Relaxed surfaces of HfZn3Pt4 (I4/mmm)

Miller indices refer to the conventional cell with roughly a = 5.8 Å, c = 7.2 Å. A slab's termination, or an adsorbate's site, needn't be the most stable one. Unless it was free, the lattice is the bulk crystal's, which may come from another functional.

A (101) slab (2 Hf, 8 Pt and 6 Zn atoms), relaxed in r2SCAN with the first 8 atoms held:
16
Lattice="5.4771 0 0 2.4372 4.905 0 0 0 21.7931" pbc="T T F"
Hf 3.04 1.884 9.764
Pt 5.778 1.884 9.764
Pt 4.259 4.337 9.764
Zn 6.997 4.337 9.764
Zn 0.603 0.374 12.029
Pt 3.341 0.374 12.029
Pt 1.821 2.826 12.029
Zn 4.56 2.826 12.029
Zn 1.245 0.771 7.467
Zn 5.126 3.177 7.478
Pt 3.939 0.721 7.584
Pt 2.399 3.207 7.584
Pt 5.362 1.653 14.188
Pt 3.867 4.066 14.188
Zn 2.613 1.62 14.329
Hf 6.618 4.101 14.366

A (101) slab (2 Hf, 8 Pt and 6 Zn atoms), relaxed in r2SCAN with the first 8 atoms held:
16
Lattice="5.4771 0 0 2.4372 4.905 0 0 0 21.7931" pbc="T T F"
Zn 1.245 0.771 6.217
Zn 5.126 3.177 6.228
Pt 3.939 0.721 6.334
Pt 2.399 3.207 6.334
Hf 3.04 1.884 8.514
Pt 5.778 1.884 8.514
Pt 4.259 4.337 8.514
Zn 6.997 4.337 8.514
Zn 0.682 0.423 10.72
Zn 4.638 2.874 10.736
Pt 3.417 0.392 10.833
Pt 1.872 2.885 10.833
Pt 5.408 1.676 12.908
Pt 3.907 4.097 12.908
Zn 2.661 1.649 13.093
Hf 6.662 4.129 13.165

A (101) slab (2 Hf, 8 Pt and 6 Zn atoms), relaxed in r2SCAN with the first 8 atoms held:
16
Lattice="5.4771 0 0 2.4372 4.905 0 0 0 21.7931" pbc="T T F"
Zn 2.613 1.62 6.214
Hf 6.618 4.101 6.177
Pt 5.362 1.653 6.355
Pt 3.867 4.066 6.355
Zn 0.603 0.374 8.514
Pt 3.341 0.374 8.514
Pt 1.821 2.826 8.514
Zn 4.56 2.826 8.514
Pt 5.653 1.794 10.671
Pt 4.122 4.264 10.671
Zn 6.858 4.25 10.813
Hf 2.937 1.82 10.955
Zn 4.938 3.06 13.039
Zn 1 0.62 13.051
Pt 3.74 0.586 13.071
Pt 2.189 3.088 13.071

A (101) slab with H added as an adsorbate (1 H, 6 Hf, 24 Pt and 18 Zn atoms), relaxed in r2SCAN with the first 24 atoms held:
49
Lattice="7.9144 4.905 0 -0.6027 9.81 0 0 0 21.7931" pbc="T T F"
Zn 2.613 1.62 6.214
Hf 1.14 4.101 6.177
Hf 6.618 4.101 6.177
Zn 5.051 6.525 6.214
Hf 3.578 9.006 6.177
Zn 7.488 11.43 6.214
Pt 3.867 4.066 6.355
Pt 2.322 6.558 6.355
Pt 7.8 6.558 6.355
Pt 0.827 8.971 6.355
Pt 6.304 8.971 6.355
Pt 4.76 11.463 6.355
Zn 0.603 0.374 8.514
Pt 1.821 2.826 8.514
Zn 4.56 2.826 8.514
Pt 0.301 5.279 8.514
Zn 3.04 5.279 8.514
Pt 5.778 5.279 8.514
Zn 1.52 7.731 8.514
Pt 4.259 7.731 8.514
Zn 6.997 7.731 8.514
Pt 2.739 10.184 8.514
Zn 5.477 10.184 8.514
Pt 6.696 12.636 8.514
Pt 0.152 1.784 10.656
Pt 4.103 4.247 10.656
Pt 2.576 6.677 10.658
Pt 1.046 9.146 10.658
Pt 6.549 9.159 10.662
Pt 5.037 11.599 10.662
Zn 1.364 4.245 10.812
Zn 3.803 9.146 10.822
Zn 6.243 14.048 10.812
Hf 2.908 1.804 10.965
Hf -0.132 6.707 11.011
Hf 5.347 6.706 10.965
Zn 0.939 0.6 13.045
Zn 4.901 3.049 13.029
Zn 3.392 5.479 13.045
Zn 7.349 7.938 13.029
Zn 1.965 8.007 12.95
Zn 5.702 10.323 12.962
Pt 2.137 3.088 13.081
Pt 6.154 5.445 13.081
Pt 4.602 7.925 13.109
Pt 3.065 10.405 13.109
Pt 0.664 5.472 13.174
Pt 7.03 12.875 13.174
H -0.12 6.714 14.138

A (101) slab with H added as an adsorbate (1 H, 6 Hf, 24 Pt and 18 Zn atoms), relaxed in r2SCAN with the first 24 atoms held:
49
Lattice="7.9144 4.905 0 -0.6027 9.81 0 0 0 21.7931" pbc="T T F"
Zn 1.245 0.771 6.217
Zn 5.126 3.177 6.228
Zn 3.682 5.676 6.217
Zn 2.086 8.082 6.228
Zn 7.563 8.082 6.228
Zn 6.119 10.581 6.217
Pt 2.399 3.207 6.334
Pt 0.899 5.626 6.334
Pt 6.376 5.626 6.334
Pt 4.836 8.112 6.334
Pt 3.337 10.531 6.334
Pt 7.273 13.017 6.334
Pt 0.301 1.884 8.514
Hf 3.04 1.884 8.514
Zn 1.52 4.337 8.514
Pt 4.259 4.337 8.514
Zn 6.997 4.337 8.514
Hf 0 6.789 8.514
Pt 2.739 6.789 8.514
Hf 5.477 6.789 8.514
Pt 1.219 9.242 8.514
Zn 3.957 9.242 8.514
Pt 6.696 9.242 8.514
Pt 5.176 11.694 8.514
Zn 0.662 0.423 10.711
Zn 3.097 5.321 10.726
Zn 1.575 7.774 10.725
Zn 7.083 7.773 10.724
Zn 5.528 10.203 10.696
Zn 4.031 12.674 10.727
Pt 0.335 5.287 10.842
Pt 5.8 5.268 10.84
Pt 4.264 7.77 10.823
Pt 2.784 10.186 10.84
Pt 6.706 12.674 10.832
Pt 1.916 2.919 10.857
Pt 2.21 6.491 12.896
Pt 7.678 6.48 12.891
Pt 0.708 8.914 12.893
Pt 6.198 8.925 12.89
Pt 4.666 11.358 12.878
Pt 3.68 3.917 12.971
Zn 4.954 6.488 13.039
Zn 2.439 1.512 13.09
Zn 7.372 11.369 13.112
Hf 0.988 4.036 13.189
Hf 3.462 8.923 13.172
Hf 5.914 13.83 13.156
H 4.495 4.201 14.348

A (101) slab with H added as an adsorbate (1 H, 6 Hf, 24 Pt and 18 Zn atoms), relaxed in r2SCAN with the first 24 atoms held:
49
Lattice="7.9144 4.905 0 -0.6027 9.81 0 0 0 21.7931" pbc="T T F"
Zn 1.245 0.771 6.217
Zn 5.126 3.177 6.228
Zn 3.682 5.676 6.217
Zn 2.086 8.082 6.228
Zn 7.563 8.082 6.228
Zn 6.119 10.581 6.217
Pt 2.399 3.207 6.334
Pt 0.899 5.626 6.334
Pt 6.376 5.626 6.334
Pt 4.836 8.112 6.334
Pt 3.337 10.531 6.334
Pt 7.273 13.017 6.334
Pt 0.301 1.884 8.514
Hf 3.04 1.884 8.514
Zn 1.52 4.337 8.514
Pt 4.259 4.337 8.514
Zn 6.997 4.337 8.514
Hf 0 6.789 8.514
Pt 2.739 6.789 8.514
Hf 5.477 6.789 8.514
Pt 1.219 9.242 8.514
Zn 3.957 9.242 8.514
Pt 6.696 9.242 8.514
Pt 5.176 11.694 8.514
Zn 0.656 0.406 10.745
Zn 4.622 2.865 10.727
Zn 3.088 5.314 10.701
Zn 7.067 7.749 10.743
Zn 1.567 7.785 10.743
Zn 5.531 10.211 10.701
Pt 1.824 2.852 10.848
Pt 0.361 5.29 10.828
Pt 5.845 5.289 10.834
Pt 4.296 7.78 10.828
Pt 2.762 10.174 10.848
Pt 6.735 12.69 10.834
Pt 3.874 4.103 12.888
Pt 2.34 6.575 12.893
Pt 6.327 8.979 12.893
Pt 4.796 11.454 12.888
Pt -0.102 1.685 12.992
Zn 2.72 1.686 13.045
Pt 0.861 8.969 12.992
Zn 5.064 6.531 13.096
Zn 7.499 11.439 13.096
Hf 1.156 4.134 13.164
Hf 6.575 4.075 13.152
Hf 3.614 9.005 13.164
H 0.487 0.302 13.986

A (101) slab with H added as an adsorbate (1 H, 6 Hf, 24 Pt and 18 Zn atoms), relaxed in r2SCAN with the first 24 atoms held:
49
Lattice="7.9144 4.905 0 -0.6027 9.81 0 0 0 21.7931" pbc="T T F"
Zn 2.613 1.62 6.214
Hf 1.14 4.101 6.177
Hf 6.618 4.101 6.177
Zn 5.051 6.525 6.214
Hf 3.578 9.006 6.177
Zn 7.488 11.43 6.214
Pt 3.867 4.066 6.355
Pt 2.322 6.558 6.355
Pt 7.8 6.558 6.355
Pt 0.827 8.971 6.355
Pt 6.304 8.971 6.355
Pt 4.76 11.463 6.355
Zn 0.603 0.374 8.514
Pt 1.821 2.826 8.514
Zn 4.56 2.826 8.514
Pt 0.301 5.279 8.514
Zn 3.04 5.279 8.514
Pt 5.778 5.279 8.514
Zn 1.52 7.731 8.514
Pt 4.259 7.731 8.514
Zn 6.997 7.731 8.514
Pt 2.739 10.184 8.514
Zn 5.477 10.184 8.514
Pt 6.696 12.636 8.514
Pt 0.192 1.777 10.736
Pt 4.184 4.304 10.714
Pt 2.652 6.713 10.665
Pt 1.12 9.187 10.682
Pt 6.586 9.194 10.673
Pt 5.096 11.622 10.683
Zn 1.413 4.245 10.786
Zn 3.845 9.178 10.792
Zn 6.302 14.068 10.765
Hf -0.054 6.733 10.937
Hf 5.404 6.763 10.924
Hf 2.375 11.648 10.939
Zn 3.513 5.619 13.007
Pt 6.551 5.559 13.047
Zn 2.029 8.017 13.032
Zn 7.53 8.038 13.032
Pt 4.758 8.053 13.043
Zn 4.492 12.927 12.995
Pt 2.358 3.164 13.059
Pt 0.818 5.519 13.055
Pt 3.29 10.454 13.056
Zn 6.03 10.502 13.067
Pt 7.24 12.925 13.066
Zn 0.64 10.487 13.159
H 5.988 5.07 14.457

A (101) slab with O2H added as an adsorbate (1 H, 6 Hf, 2 O, 24 Pt and 18 Zn atoms), relaxed in r2SCAN with the first 24 atoms held:
51
Lattice="7.9144 4.905 0 -0.6027 9.81 0 0 0 21.7931" pbc="T T F"
Zn 1.245 0.771 6.217
Zn 5.126 3.177 6.228
Zn 3.682 5.676 6.217
Zn 2.086 8.082 6.228
Zn 7.563 8.082 6.228
Zn 6.119 10.581 6.217
Pt 2.399 3.207 6.334
Pt 0.899 5.626 6.334
Pt 6.376 5.626 6.334
Pt 4.836 8.112 6.334
Pt 3.337 10.531 6.334
Pt 7.273 13.017 6.334
Pt 0.301 1.884 8.514
Hf 3.04 1.884 8.514
Zn 1.52 4.337 8.514
Pt 4.259 4.337 8.514
Zn 6.997 4.337 8.514
Hf 0 6.789 8.514
Pt 2.739 6.789 8.514
Hf 5.477 6.789 8.514
Pt 1.219 9.242 8.514
Zn 3.957 9.242 8.514
Pt 6.696 9.242 8.514
Pt 5.176 11.694 8.514
Zn 0.725 0.468 10.711
Zn 4.662 2.893 10.723
Zn 3.148 5.344 10.703
Zn 1.625 7.786 10.726
Zn 7.145 7.82 10.724
Zn 5.613 10.255 10.708
Pt 1.933 2.934 10.822
Pt 0.446 5.316 10.834
Pt 5.88 5.323 10.827
Pt 4.338 7.799 10.827
Pt 2.85 10.195 10.823
Pt 6.761 12.731 10.822
Pt -0.088 1.678 12.884
Pt 3.846 4.095 12.877
Pt 2.327 6.506 12.879
Pt 0.827 8.987 12.872
Pt 6.319 8.987 12.871
Pt 4.772 11.457 12.873
Zn 2.622 1.643 13.028
Zn 7.504 11.432 13.036
Zn 5.06 6.533 13.099
Hf 6.607 4.115 13.15
Hf 3.575 8.991 13.153
Hf 1.087 4.095 13.684
O 0.681 4.54 15.586
O 1.891 3.693 15.692
H 2.605 4.336 15.851

A (101) slab with O2H added as an adsorbate (1 H, 6 Hf, 2 O, 24 Pt and 18 Zn atoms), relaxed in r2SCAN with the first 24 atoms held:
51
Lattice="7.9144 4.905 0 -0.6027 9.81 0 0 0 21.7931" pbc="T T F"
Zn 1.245 0.771 6.217
Zn 5.126 3.177 6.228
Zn 3.682 5.676 6.217
Zn 2.086 8.082 6.228
Zn 7.563 8.082 6.228
Zn 6.119 10.581 6.217
Pt 2.399 3.207 6.334
Pt 0.899 5.626 6.334
Pt 6.376 5.626 6.334
Pt 4.836 8.112 6.334
Pt 3.337 10.531 6.334
Pt 7.273 13.017 6.334
Pt 0.301 1.884 8.514
Hf 3.04 1.884 8.514
Zn 1.52 4.337 8.514
Pt 4.259 4.337 8.514
Zn 6.997 4.337 8.514
Hf 0 6.789 8.514
Pt 2.739 6.789 8.514
Hf 5.477 6.789 8.514
Pt 1.219 9.242 8.514
Zn 3.957 9.242 8.514
Pt 6.696 9.242 8.514
Pt 5.176 11.694 8.514
Zn 0.704 0.435 10.703
Zn 4.695 2.914 10.726
Zn 3.171 5.343 10.714
Zn 1.617 7.793 10.722
Zn 7.098 7.792 10.719
Zn 5.593 10.272 10.709
Pt 1.897 2.892 10.829
Pt 0.414 5.295 10.826
Pt 5.913 5.323 10.824
Pt 4.319 7.821 10.827
Pt 2.829 10.218 10.827
Pt 6.791 12.742 10.831
Pt -0.096 1.632 12.869
Pt 3.886 4.08 12.887
Pt 2.339 6.556 12.877
Pt 0.812 9 12.883
Pt 6.311 8.99 12.871
Pt 4.777 11.473 12.877
Zn 5.076 6.526 13.045
Zn 7.5 11.448 13.044
Zn 2.027 11.438 13.102
Hf 1.151 4.095 13.162
Hf 3.577 9.017 13.159
Hf 6.009 13.902 13.588
O 6.322 13.952 15.464
H 0.192 9.557 15.68
O -0.525 9.4 16.324

A (101) slab (6 Hf, 24 Pt and 18 Zn atoms), relaxed in r2SCAN with the first 24 atoms held:
48
Lattice="7.9144 4.905 0 -0.6027 9.81 0 0 0 21.7931" pbc="T T F"
Zn 1.245 0.771 6.217
Zn 5.126 3.177 6.228
Zn 3.682 5.676 6.217
Zn 2.086 8.082 6.228
Zn 7.563 8.082 6.228
Zn 6.119 10.581 6.217
Pt 2.399 3.207 6.334
Pt 0.899 5.626 6.334
Pt 6.376 5.626 6.334
Pt 4.836 8.112 6.334
Pt 3.337 10.531 6.334
Pt 7.273 13.017 6.334
Pt 0.301 1.884 8.514
Hf 3.04 1.884 8.514
Zn 1.52 4.337 8.514
Pt 4.259 4.337 8.514
Zn 6.997 4.337 8.514
Hf 0 6.789 8.514
Pt 2.739 6.789 8.514
Hf 5.477 6.789 8.514
Pt 1.219 9.242 8.514
Zn 3.957 9.242 8.514
Pt 6.696 9.242 8.514
Pt 5.176 11.694 8.514
Zn 0.67 0.418 10.72
Zn 4.633 2.873 10.727
Zn 3.108 5.321 10.718
Zn 1.595 7.776 10.727
Zn 7.071 7.777 10.728
Zn 5.546 10.225 10.719
Pt 1.858 2.874 10.842
Pt 0.361 5.29 10.843
Pt 5.841 5.29 10.84
Pt 4.296 7.783 10.84
Pt 2.799 10.196 10.844
Pt 6.735 12.686 10.843
Pt 3.862 4.065 12.9
Pt 2.317 6.553 12.901
Pt 7.793 6.556 12.905
Pt 0.821 8.97 12.899
Pt 6.297 8.968 12.904
Pt 4.755 11.459 12.898
Zn 5.035 6.515 13.101
Zn 2 11.422 13.117
Zn 7.475 11.423 13.117
Hf 1.141 4.102 13.171
Hf 6.617 4.103 13.173
Hf 3.578 9.006 13.173
